Relaxed structures from a DFT study of these cases:
- an O vacancy with added NH near the interface of amorphous Al2O3 on amorphous InGaZn4O7
- an O vacancy near the interface of amorphous Al2O3 on amorphous InGaZn4O7

They can include metastable forms and reference structures, such as a clean host or a free molecule. Learned potentials proposed many of the starting structures, and made any amorphous part.

A periodic cell (Al52Ga11HIn11NO154Zn44, charge +1, net moment 1 μB), relaxed in r2SCAN:
274
Lattice="11 0 0 0 11 0 0 0 25.5228" pbc="T T T"
O 2.182 0.314 0.006
Zn 3.571 4.385 0.046
Al 3.624 1.346 0.05
Zn 0.556 1.322 0.199
O 5.519 3.882 0.17
O 8.565 7.751 0.175
Al 10.687 4.571 0.354
Zn 2.262 6.954 0.364
Zn 10.522 7.895 0.433
Zn 5.094 8.635 0.382
Ga 6.648 0.498 0.513
O 7.008 9.728 0.583
In 7.566 5.816 0.661
O 3.212 8.832 0.79
Zn 8.618 2.308 1.415
O 2.995 5.593 1.442
O 6.015 7.198 1.436
O 3.958 1.867 1.709
O 10.422 1.555 1.829
O 6.877 1.363 2.122
O 7.758 3.985 2.061
O 10.85 4.469 2.147
O 0.872 7.602 2.089
In 7.748 8.453 2.123
In 5.703 3.192 2.271
Zn 4.464 6.514 2.379
Zn 1.353 5.7 2.573
O 8.698 6.603 2.57
Zn 2.366 8.888 2.619
Zn 10.705 10.893 2.778
Ga 3.051 0.95 3.049
O 9.541 9.357 2.966
O 1.67 10.672 3.042
Zn 0.323 2.772 3.168
O 4.868 4.87 3.323
Zn 10.48 7.668 3.512
In 8.935 4.817 3.636
O 3.803 7.907 3.622
O 6.958 9.591 3.663
Zn 6.314 0.618 3.848
O 2.152 2.422 3.806
O 4.398 10.978 3.831
O 5.491 2.499 4.384
O 1.947 5.474 4.444
Zn 5.269 8.953 4.439
Ga 8.657 10.017 4.61
O 10.185 3.365 4.71
In 3.413 3.846 4.652
O 10.29 0.169 4.787
Zn 5.732 5.759 4.825
O 0.935 8.384 4.841
O 9.944 6.32 5.04
Zn 2.616 7.307 5.074
Zn 1.059 10.339 5.125
O 7.555 5.019 5.272
O 7.683 0.448 5.364
O 6.34 7.386 5.585
Zn 4.303 0.534 5.703
In 0.366 4.835 5.734
O 8.906 8.653 5.832
Zn 9.424 1.581 5.907
Ga 8.12 6.862 5.915
O 4.643 4.655 6.08
O 2.442 0.232 6.171
In 6.446 3.244 6.166
O 5.089 9.774 6.201
O 1.821 3.578 6.621
In 10.758 7.971 6.576
O 3.285 7.753 6.831
Zn 6.663 10.807 6.917
O 5.406 1.462 7.048
Zn 1.505 1.648 6.979
O 8.185 2.474 7.15
Zn 5.362 8.185 7.262
O 0.568 6.179 7.414
Zn 2.801 9.616 7.413
O 0.782 9.47 7.514
O 10.693 1.495 7.571
O 8.703 6.86 7.737
Zn 4.674 5.141 7.941
O 6.238 4.056 8.206
Zn 2.322 6.828 8.196
O 6.742 9.585 8.427
Zn 9.691 2.877 8.536
Ga 1.959 3.834 8.477
O 5.574 6.769 8.54
Zn 4.229 1.197 8.57
Zn 0.028 10.854 8.608
O 2.542 2.115 8.838
Zn 6.967 2.358 8.787
Zn 7.284 5.635 8.844
Zn 10.217 5.732 8.905
O 3.854 10.305 8.924
O 3.091 5.142 9.057
In 8.369 8.489 9.149
O 8.77 4.48 9.345
O 0.378 4.013 9.373
O 9.486 10.166 9.67
O 2.363 7.722 9.85
O 5.66 1.421 9.945
O 8.54 2.055 10.069
Zn 5.677 10.235 10.063
O 10.372 7.183 10.197
O 1.146 10.981 10.227
O 7.504 7.079 10.42
Zn 5.517 7.301 10.401
In 2.823 9.617 10.68
Ga 8.523 0.382 10.804
In 2.116 1.714 10.925
Ga 1.018 7.291 10.998
Ga 8.392 3.694 11.098
Zn 3.447 5.204 11.061
Zn 0.381 4.406 11.33
O 4.744 8.853 11.253
O 7.136 10.382 11.346
Ga 5.341 2.511 11.392
O 3.638 3.243 11.402
O 6.574 3.906 11.374
Zn 10.759 10.003 11.366
Zn 8.942 6.942 11.74
O 3.446 0.338 11.809
O 9.587 4.947 11.827
O 4.907 6.143 11.931
O 1.653 5.797 11.967
O 1.155 8.827 12.004
O 0.695 2.667 12.124
O 9.736 0.413 12.18
O 9.361 8.654 12.62
Zn 6.415 5.291 12.8
O 8.46 2.664 12.89
Zn 4.717 7.844 12.982
Zn 7.711 9.585 13.01
Ga 10.177 1.969 13.088
H 3.031 4.136 13.075
O 5.571 1.661 13.153
Al 4.075 0.505 13.412
O 7.976 6.212 13.608
Zn 10.979 8.619 13.655
Zn 9.641 5.251 13.778
O 2.972 7.525 13.842
N 2.736 4.347 14.035
Al 1.923 6.088 13.951
Ga 7.128 2.413 14.118
O 6.335 8.326 14.096
Zn 1.537 2.678 14.164
O 0.159 6.702 14.163
O 3.132 1.589 14.35
Zn 4.388 3.101 14.296
O 4.218 9.964 14.333
O 0.223 1.236 14.37
O 10.578 3.737 14.394
O 6.202 4.057 14.38
O 7.195 10.658 14.594
O 1.232 9.615 14.813
Al 2.844 8.894 14.931
Al 7.567 7.309 14.964
Al 5.786 9.761 15.255
Al 0.374 10.993 15.535
O 7.819 1.89 15.77
O 9.059 7.811 15.824
O 1.738 5.912 15.864
O 9.717 10.414 15.93
Al 8.128 0.175 15.973
O 4.319 5.677 15.991
Al 0.137 6.725 15.992
Al 10.791 3.807 16.124
Al 5.912 4.785 16.085
O 1.524 3.236 16.246
Al 2.942 4.451 16.154
O 6.788 6.388 16.223
O 4.614 3.24 16.254
O 5.331 0.152 16.564
O 10.097 5.427 16.582
O 3.173 8.359 16.573
O 6.388 8.899 16.695
O 0.906 0.531 17.039
O 7.408 4.163 17.001
O 0.34 8.176 17.042
Al 9.738 8.96 16.959
Al 4.864 1.755 17.179
O 9.873 2.887 17.241
Al 3.554 6.503 17.433
Al 1.631 1.977 17.532
Al 7.985 2.535 17.529
Al 8.579 5.352 17.57
O 7.749 0.001 17.721
Al 6.445 7.453 17.795
Al 1.918 8.634 17.828
O 3.037 4.758 17.922
O 3.29 1.515 17.96
Al 6.096 10.233 17.984
O 6.206 2.321 18.236
O 5.061 6.516 18.429
O 7.809 6.601 18.564
O 2.442 7.195 18.633
O 9.493 9.419 18.661
O 2.217 10.024 18.828
O 1.109 2.938 18.913
O 8.815 1.891 19.084
Al 10.22 3.066 19.108
O 9.191 4.567 19.114
O 5.972 8.802 19.073
Al 8.954 0.13 19.24
O 5.101 0.128 19.324
Al 3.336 0.315 19.262
Al 2.518 4.188 19.487
Al 5.769 3.096 19.741
O 3.962 3.117 20.093
O 6.479 4.691 20.07
O 1.142 5.287 20.075
Al 5.208 5.921 20.095
O 0.734 8.397 20.139
Al 10.006 8.492 20.064
Al 8.198 5.616 20.171
O 10.684 0.241 20.262
Al 2.03 6.955 20.342
Al 1.185 10.129 20.427
O 9.348 6.982 20.477
O 3.578 5.58 20.636
Al 5.044 8.638 20.58
O 7.761 10.798 20.552
O 2.453 0.405 20.794
Al 6.114 0.342 20.873
O 10.551 3.017 20.942
O 3.311 8.336 20.983
O 5.909 2.065 21.162
O 5.864 7.155 21.195
Al 0.58 4.353 21.431
O 9.527 9.179 21.645
Al 10.751 1.418 21.674
O 5.299 9.982 21.664
Al 4.25 2.633 21.848
O 2.204 3.748 22.046
O 8.379 5.542 22.04
O 1.837 6.634 22.148
Al 9.035 7.292 22.201
Al 8.411 10.476 22.228
O 0.957 10.056 22.363
O 9.237 1.122 22.521
Al 3.293 5.333 22.517
Al 2.356 0.31 22.588
O 3.963 1.144 22.772
O 4.721 4.084 22.813
Al 2.975 8.069 22.758
O 1.072 1.605 22.943
O 6.842 0.314 22.995
O 10.797 4.799 22.972
O 7.636 7.936 23.011
Al 5.979 7.216 23.093
O 4.215 6.828 23.166
O 10.441 7.487 23.289
O 7.558 3.372 23.402
Al 8.964 4.569 23.351
Al 10.622 9.305 23.383
Al 5.073 10.563 23.393
O 3.261 9.844 23.499
Al 7.904 1.652 23.553
Al 0.824 6.348 23.667
Al 1.649 3.255 23.78
O 8.971 9.944 23.898
Al 6.045 4.21 24.002
O 2.284 5.084 24.094
O 5.758 8.865 24.1
O 6.537 5.875 24.217
O 1.94 7.862 24.235
Al 7.706 8.888 24.559
O 3.029 2.731 24.76
Al 2.125 9.566 25.024
O 5.052 0.411 25.09
O 0.402 3.152 25.115
O 9.079 4.725 25.134
O 0.301 9.539 25.097
O 8.024 1.469 25.279
O 0.35 6.137 25.437

A periodic cell (Al52Ga11HIn11NO154Zn44, charge +1, net moment 1 μB), relaxed in r2SCAN:
274
Lattice="11 0 0 0 11 0 0 0 25.5228" pbc="T T T"
Al 3.617 1.344 0.053
Zn 3.561 4.386 0.052
Zn 0.548 1.325 0.207
O 5.518 3.898 0.177
O 8.549 7.738 0.171
Al 10.67 4.569 0.357
Zn 2.236 6.963 0.391
Zn 10.503 7.893 0.442
Zn 5.082 8.63 0.391
Ga 6.639 0.488 0.521
O 6.992 9.717 0.588
In 7.549 5.803 0.667
O 3.201 8.836 0.796
Zn 8.614 2.296 1.422
O 2.985 5.589 1.445
O 6.008 7.186 1.434
O 3.952 1.866 1.709
O 10.417 1.545 1.835
O 6.873 1.357 2.126
O 7.755 3.973 2.066
O 10.84 4.461 2.149
O 0.873 7.59 2.084
In 7.742 8.441 2.127
In 5.699 3.182 2.276
Zn 4.459 6.504 2.381
Zn 1.347 5.684 2.58
O 8.7 6.593 2.569
Zn 2.358 8.888 2.633
Zn 10.714 10.883 2.796
O 9.539 9.35 2.964
O 1.671 10.672 3.043
Ga 3.053 0.942 3.056
Zn 0.33 2.76 3.167
O 4.869 4.863 3.323
Zn 10.478 7.661 3.507
In 8.944 4.804 3.634
O 3.802 7.9 3.613
O 6.958 9.573 3.666
Zn 6.324 0.604 3.849
O 2.157 2.419 3.809
O 4.41 10.966 3.817
O 5.476 2.492 4.393
O 1.95 5.452 4.443
Zn 5.256 8.959 4.437
Ga 8.657 10.002 4.616
O 10.198 3.353 4.71
In 3.429 3.831 4.66
O 10.292 0.153 4.796
Zn 5.742 5.746 4.823
O 0.94 8.373 4.819
O 9.954 6.304 5.039
Zn 2.614 7.284 5.055
Zn 1.051 10.326 5.183
O 7.565 4.999 5.269
O 7.68 0.432 5.361
O 6.363 7.376 5.558
Zn 4.329 0.547 5.686
In 0.376 4.816 5.738
O 8.923 8.637 5.838
Zn 9.44 1.57 5.905
Ga 8.136 6.846 5.906
O 4.651 4.653 6.089
O 2.471 0.253 6.159
In 6.462 3.236 6.171
O 5.065 9.76 6.212
O 1.839 3.576 6.645
In 10.784 7.958 6.564
O 3.285 7.722 6.803
Zn 6.662 10.78 6.909
O 5.432 1.456 7.048
Zn 1.525 1.644 6.987
O 8.217 2.475 7.141
Zn 5.371 8.133 7.219
O 0.58 6.166 7.414
O 0.809 9.505 7.436
Zn 2.871 9.606 7.37
O 10.722 1.48 7.588
O 8.708 6.828 7.732
Zn 4.685 5.109 7.96
O 6.247 4.024 8.217
Zn 2.366 6.787 8.176
O 6.79 9.598 8.43
Zn 9.707 2.859 8.531
Ga 1.983 3.829 8.498
O 5.587 6.749 8.526
Zn 4.248 1.198 8.558
Zn 0.062 10.829 8.61
Zn 7.001 2.327 8.768
Zn 7.296 5.608 8.833
O 2.569 2.116 8.875
Zn 10.217 5.713 8.876
O 3.867 10.315 8.912
O 3.113 5.13 9.11
In 8.381 8.466 9.133
O 0.396 4.007 9.383
O 8.791 4.458 9.358
O 9.535 10.119 9.683
O 2.328 7.782 9.772
O 5.699 1.384 9.93
Zn 5.715 10.225 10.039
O 8.572 2.03 10.077
O 10.36 7.166 10.175
O 1.156 10.97 10.254
O 7.513 7.067 10.424
Zn 5.526 7.28 10.371
In 2.845 9.63 10.656
Ga 8.558 0.344 10.784
Ga 1.017 7.307 10.916
In 2.14 1.706 10.95
Ga 8.424 3.676 11.099
Zn 3.505 5.104 11.146
O 4.751 8.847 11.209
Zn 0.374 4.386 11.318
O 7.17 10.357 11.35
Ga 5.405 2.467 11.371
O 6.605 3.89 11.365
Zn 10.797 9.969 11.393
O 3.701 3.186 11.465
Zn 8.953 6.933 11.73
O 3.442 0.321 11.839
O 9.604 4.949 11.852
O 1.668 5.811 11.913
O 4.93 6.151 11.942
O 1.19 8.764 12.031
O 9.756 0.379 12.182
O 0.724 2.671 12.162
O 9.395 8.615 12.654
Zn 6.468 5.302 12.757
O 8.485 2.659 12.905
Zn 4.772 7.907 12.921
Zn 7.758 9.597 13.019
O 5.597 1.65 13.137
Ga 10.185 1.93 13.083
Al 4.08 0.567 13.431
O 7.994 6.221 13.625
Al 1.961 6.113 13.72
Zn 10.994 8.568 13.69
Zn 9.641 5.252 13.81
O 3.096 7.477 13.946
Zn 4.293 3.326 14.018
Ga 7.113 2.39 14.102
O 6.326 8.35 14.087
Zn 1.529 2.703 14.169
N 2.776 4.517 14.228
O 3.161 1.712 14.319
O 6.208 4.059 14.332
O 0.313 6.67 14.286
O 4.204 10.009 14.338
O 0.185 1.257 14.42
O 10.629 3.78 14.408
O 7.202 10.671 14.588
O 1.234 9.624 14.79
Al 2.85 8.932 14.947
Al 7.531 7.316 14.967
H 4.171 6.355 15.199
Al 5.778 9.799 15.246
Al 0.353 10.98 15.539
O 7.807 1.899 15.768
O 4.303 5.73 15.934
O 8.962 7.828 15.869
O 9.701 10.408 15.936
Al 8.122 0.184 15.978
Al 5.972 4.712 16.048
Al 10.758 3.778 16.14
Al 0.294 6.69 16.113
O 4.623 3.321 16.2
Al 2.871 4.379 16.197
O 6.668 6.388 16.167
O 1.471 3.206 16.293
O 1.884 5.997 16.267
O 5.326 0.197 16.547
O 10.143 5.434 16.609
O 3.153 8.427 16.596
O 6.33 8.916 16.685
O 0.912 0.486 17.048
O 7.464 4.183 16.963
Al 9.703 8.953 16.967
Al 4.84 1.815 17.121
O 0.324 8.214 17.058
O 9.849 2.874 17.268
Al 7.969 2.533 17.533
Al 3.365 6.465 17.477
Al 1.596 1.945 17.569
Al 8.62 5.362 17.593
O 7.726 0.019 17.724
Al 6.368 7.45 17.764
Al 1.905 8.7 17.85
O 3.285 1.538 17.944
O 3.135 4.678 17.966
Al 6.061 10.253 17.98
O 6.18 2.369 18.201
O 4.972 6.518 18.381
O 7.75 6.59 18.523
O 2.381 7.248 18.682
O 9.474 9.441 18.666
O 1.09 2.92 18.946
O 2.222 10.064 18.871
O 8.775 1.906 19.109
Al 10.195 3.067 19.142
O 9.182 4.587 19.137
O 5.917 8.805 19.056
Al 8.933 0.142 19.25
O 5.103 0.158 19.336
Al 3.341 0.369 19.289
Al 2.523 4.169 19.536
Al 5.749 3.091 19.736
O 6.442 4.698 20.046
O 3.948 3.069 20.125
O 1.122 5.29 20.072
Al 5.167 5.929 20.053
Al 9.98 8.526 20.075
Al 8.148 5.636 20.167
O 0.705 8.425 20.173
O 10.671 0.261 20.271
Al 1.98 6.976 20.372
O 9.278 7.025 20.455
Al 1.177 10.155 20.453
O 3.557 5.556 20.633
Al 5.013 8.64 20.576
O 7.754 10.787 20.563
O 2.445 0.436 20.821
Al 6.113 0.339 20.892
O 10.521 3.026 20.967
O 3.287 8.334 21.002
O 5.931 2.069 21.164
O 5.837 7.148 21.169
Al 0.553 4.368 21.44
Al 10.74 1.424 21.695
O 9.522 9.194 21.665
O 5.284 9.977 21.666
Al 4.281 2.613 21.869
O 2.171 3.765 22.044
O 8.368 5.55 22.028
O 1.818 6.629 22.159
Al 9.018 7.301 22.196
Al 8.398 10.476 22.245
O 0.94 10.08 22.382
O 9.225 1.12 22.536
Al 3.276 5.323 22.518
Al 2.347 0.32 22.613
O 3.971 1.135 22.79
O 4.709 4.076 22.822
Al 2.968 8.063 22.775
O 6.827 0.315 22.992
O 1.064 1.618 22.958
O 10.772 4.814 22.979
O 7.615 7.947 22.996
Al 5.965 7.211 23.08
O 4.205 6.816 23.16
O 10.427 7.489 23.284
O 7.542 3.375 23.399
Al 8.942 4.58 23.351
Al 10.606 9.309 23.393
Al 5.061 10.551 23.402
O 3.249 9.838 23.506
Al 7.888 1.656 23.558
Al 0.807 6.348 23.679
Al 1.642 3.261 23.787
O 8.952 9.941 23.915
Al 6.034 4.215 24.008
O 2.272 5.082 24.1
O 5.742 8.856 24.102
O 6.537 5.877 24.202
O 1.93 7.856 24.245
Al 7.687 8.877 24.563
O 3.028 2.731 24.759
Al 2.112 9.563 25.031
O 5.043 0.402 25.098
O 0.395 3.155 25.122
O 9.062 4.72 25.135
O 0.288 9.533 25.105
O 8.005 1.469 25.282
O 0.33 6.136 25.442
O 2.171 0.317 25.513

A periodic cell (Al52Ga11HIn11NO154Zn44, charge +1, net moment 1 μB), relaxed in r2SCAN:
274
Lattice="11 0 0 0 11 0 0 0 25.5228" pbc="T T T"
Al 3.626 1.351 0.043
Zn 3.575 4.391 0.045
Zn 0.555 1.326 0.188
O 5.524 3.892 0.171
O 8.56 7.748 0.177
Al 10.682 4.576 0.35
Zn 2.265 6.949 0.353
Zn 10.517 7.895 0.428
Zn 5.091 8.633 0.384
Ga 6.65 0.495 0.52
O 7.006 9.725 0.592
In 7.558 5.813 0.659
O 3.209 8.831 0.789
Zn 8.622 2.305 1.418
O 2.992 5.594 1.441
O 6.012 7.193 1.438
O 3.96 1.868 1.705
O 10.425 1.548 1.827
O 6.883 1.356 2.131
O 7.757 3.979 2.059
O 10.846 4.465 2.143
O 0.866 7.595 2.088
In 7.744 8.445 2.128
In 5.706 3.181 2.269
Zn 4.463 6.506 2.38
Zn 1.35 5.694 2.567
O 8.699 6.596 2.574
Zn 2.356 8.878 2.611
Zn 10.688 10.886 2.778
Ga 3.055 0.941 3.038
O 9.534 9.347 2.983
O 1.665 10.67 3.032
Zn 0.33 2.766 3.161
O 4.865 4.856 3.317
Zn 10.474 7.654 3.504
In 8.941 4.803 3.63
O 3.792 7.898 3.615
O 6.956 9.575 3.673
O 2.156 2.408 3.808
O 4.402 10.967 3.819
Zn 6.327 0.607 3.858
O 5.491 2.484 4.388
O 1.94 5.454 4.439
Zn 5.246 8.965 4.419
In 3.416 3.834 4.649
Ga 8.653 9.993 4.634
O 10.194 3.357 4.702
O 10.288 0.152 4.795
Zn 5.747 5.728 4.814
O 0.939 8.384 4.829
O 9.944 6.316 5.043
Zn 2.609 7.282 5.06
Zn 1.077 10.341 5.09
O 7.564 4.989 5.27
O 7.667 0.408 5.394
O 6.363 7.365 5.545
Zn 4.306 0.529 5.69
In 0.364 4.819 5.738
Zn 9.426 1.555 5.916
Ga 8.136 6.835 5.91
O 8.913 8.641 5.878
O 4.644 4.642 6.078
O 2.444 0.214 6.167
In 6.453 3.219 6.167
O 5.035 9.736 6.21
O 1.814 3.563 6.637
In 10.791 7.971 6.567
O 3.264 7.694 6.824
Zn 6.629 10.739 6.928
Zn 1.506 1.627 6.976
O 5.409 1.429 7.051
O 8.209 2.475 7.144
Zn 5.331 8.081 7.172
O 0.552 6.161 7.418
Zn 2.859 9.591 7.386
O 10.702 1.465 7.587
O 0.831 9.418 7.564
O 8.671 6.799 7.744
Zn 4.648 5.067 7.956
O 6.223 4.006 8.209
Zn 2.309 6.799 8.209
Zn 9.702 2.852 8.542
Ga 1.948 3.8 8.494
O 5.564 6.711 8.506
O 6.733 9.554 8.463
Zn 4.228 1.188 8.568
Zn 0.051 10.823 8.606
O 2.531 2.078 8.841
Zn 6.993 2.318 8.762
Zn 7.277 5.576 8.829
Zn 10.213 5.707 8.906
O 3.86 10.285 8.953
O 3.082 5.106 9.091
In 8.371 8.442 9.108
O 0.376 3.999 9.399
O 8.777 4.448 9.359
O 9.475 10.126 9.643
O 5.681 1.414 9.935
O 2.366 7.662 9.877
O 8.546 2.027 10.085
Zn 5.654 10.275 10.066
O 10.355 7.174 10.191
Zn 5.551 7.487 10.215
O 1.132 10.952 10.251
O 7.46 7.057 10.429
In 2.796 9.575 10.678
Ga 8.495 0.331 10.763
In 2.136 1.669 10.94
Ga 1.002 7.248 11.013
Ga 8.413 3.678 11.104
Zn 3.324 5.087 11.112
O 4.718 8.75 11.274
Zn 10.723 9.917 11.323
Ga 5.375 2.518 11.37
O 3.654 3.18 11.361
O 6.591 3.938 11.372
Zn 0.353 4.373 11.366
O 7.103 10.366 11.358
Zn 8.928 6.953 11.733
O 3.494 0.28 11.774
O 9.571 4.963 11.846
O 1.623 5.768 12.01
O 1.145 8.794 11.999
O 0.678 2.618 12.114
O 9.695 0.321 12.158
O 4.745 5.926 12.367
O 9.372 8.645 12.622
Zn 6.571 5.246 12.848
O 8.503 2.667 12.914
Ga 10.171 1.855 13.014
Zn 4.74 7.908 13.034
Zn 7.744 9.618 13.027
O 5.584 1.687 13.136
H 4.214 5.515 13.115
Al 4.076 0.556 13.385
O 8.024 6.265 13.636
Zn 10.99 8.657 13.674
Zn 9.712 5.337 13.794
O 2.975 7.617 13.863
Al 1.968 6.154 14.045
Ga 7.147 2.386 14.137
Zn 1.503 2.764 14.146
Zn 4.351 3.201 14.137
N 2.995 4.582 14.15
O 6.35 8.372 14.099
O 3.078 1.68 14.201
O 0.222 6.782 14.248
O 4.227 10.037 14.333
O 6.275 4.042 14.393
O 10.81 3.963 14.414
O 0.081 1.351 14.464
O 7.204 10.708 14.596
O 1.227 9.725 14.775
Al 2.832 8.997 14.937
Al 7.566 7.353 14.992
Al 5.786 9.813 15.263
Al 0.342 0.057 15.548
O 7.831 1.907 15.801
O 9.035 7.857 15.861
Al 8.124 0.194 16.003
O 4.343 5.683 15.974
O 1.82 6.023 15.997
O 9.709 10.442 15.958
Al 10.848 3.872 16.149
Al 5.935 4.78 16.07
Al 0.196 6.773 16.068
O 4.625 3.228 16.188
Al 2.999 4.404 16.168
O 6.769 6.408 16.211
O 1.557 3.247 16.266
O 5.342 0.179 16.567
O 10.139 5.487 16.643
O 3.17 8.458 16.57
O 6.373 8.919 16.688
O 7.431 4.2 17.003
Al 9.73 8.996 16.984
O 0.925 0.544 17.051
O 0.348 8.257 17.056
Al 4.877 1.787 17.166
O 9.891 2.951 17.238
Al 3.482 6.502 17.389
Al 1.644 1.993 17.546
Al 8.004 2.58 17.531
Al 8.601 5.381 17.592
O 7.742 10.995 17.743
Al 6.416 7.462 17.781
Al 1.933 8.694 17.837
O 3.079 4.74 17.936
O 3.308 1.538 17.963
Al 6.089 10.245 17.992
O 6.212 2.357 18.231
O 5.017 6.544 18.4
O 7.783 6.615 18.567
O 2.418 7.221 18.617
O 9.496 9.442 18.686
O 1.117 2.947 18.93
O 2.23 10.061 18.86
O 8.836 1.903 19.062
Al 10.23 3.091 19.112
O 9.18 4.584 19.138
O 5.959 8.813 19.07
Al 8.954 0.145 19.249
O 5.111 0.151 19.337
Al 3.347 0.356 19.284
Al 2.527 4.197 19.5
Al 5.764 3.109 19.744
O 3.96 3.11 20.111
O 6.459 4.71 20.064
O 1.136 5.303 20.066
Al 5.189 5.943 20.061
Al 10.01 8.513 20.081
Al 8.174 5.639 20.176
O 0.736 8.419 20.156
O 10.688 0.26 20.28
Al 2.022 6.973 20.332
Al 1.192 10.153 20.443
O 9.333 7.006 20.479
O 3.569 5.585 20.628
Al 5.038 8.65 20.578
O 7.77 10.818 20.567
O 2.459 0.433 20.817
Al 6.121 0.353 20.885
O 10.544 3.035 20.95
O 3.308 8.345 20.981
O 5.922 2.078 21.169
O 5.854 7.161 21.183
Al 0.573 4.376 21.429
Al 10.751 1.437 21.684
O 9.534 9.196 21.663
O 5.301 9.989 21.668
Al 4.266 2.634 21.859
O 2.19 3.769 22.047
O 8.369 5.558 22.043
O 1.832 6.642 22.143
Al 9.031 7.303 22.206
Al 8.415 10.489 22.242
O 0.963 10.069 22.38
O 9.241 1.135 22.538
Al 3.288 5.342 22.511
Al 2.358 0.324 22.606
O 3.973 1.152 22.791
O 4.716 4.091 22.818
Al 2.971 8.077 22.754
O 6.842 0.324 23
O 1.073 1.62 22.954
O 10.79 4.817 22.972
O 7.63 7.949 23.007
Al 5.974 7.223 23.084
O 4.21 6.836 23.16
Al 8.959 4.581 23.348
O 10.435 7.497 23.296
O 7.554 3.382 23.403
Al 10.62 9.315 23.39
Al 5.075 10.564 23.399
O 3.265 9.848 23.503
Al 7.9 1.664 23.559
Al 0.819 6.357 23.664
Al 1.648 3.269 23.78
O 8.967 9.951 23.913
Al 6.042 4.221 24.001
O 2.284 5.096 24.096
O 5.757 8.869 24.104
O 6.532 5.886 24.213
O 1.936 7.869 24.232
Al 7.701 8.889 24.563
O 3.026 2.74 24.763
Al 2.124 9.568 25.022
O 5.055 0.411 25.097
O 0.398 3.159 25.114
O 9.074 4.731 25.132
O 0.3 9.544 25.106
O 8.016 1.476 25.285
O 0.348 6.141 25.436
O 2.183 0.32 25.519
